Relaxed crystal structures

PdAlS2 (P21/m), relaxed in r2SCAN:
{"group": "P2_1/m", "cell": {"a": 5.975, "b": 3.488, "c": 7.464, "beta": 107.18}, "sites": [["Al", "2e", 0.247, 0.25, 0.0107], ["Pd", "2e", 0.8119, 0.25, 0.494], ["S", "2e", 0.6623, 0.25, 0.1747], ["S", "2e", 0.8511, 0.25, 0.8094]]}

CuAlS2 (Pna21), relaxed in r2SCAN:
{"group": "Pna2_1", "cell": {"a": 6.419, "b": 7.452, "c": 6.153}, "sites": [["Cu", "4a", 0.0896, 0.6248, 0], ["Al", "4a", 0.0793, 0.1253, -0.0071], ["S", "4a", 0.0756, 0.124, 0.3621], ["S", "4a", 0.0874, 0.6263, 0.3722]]}
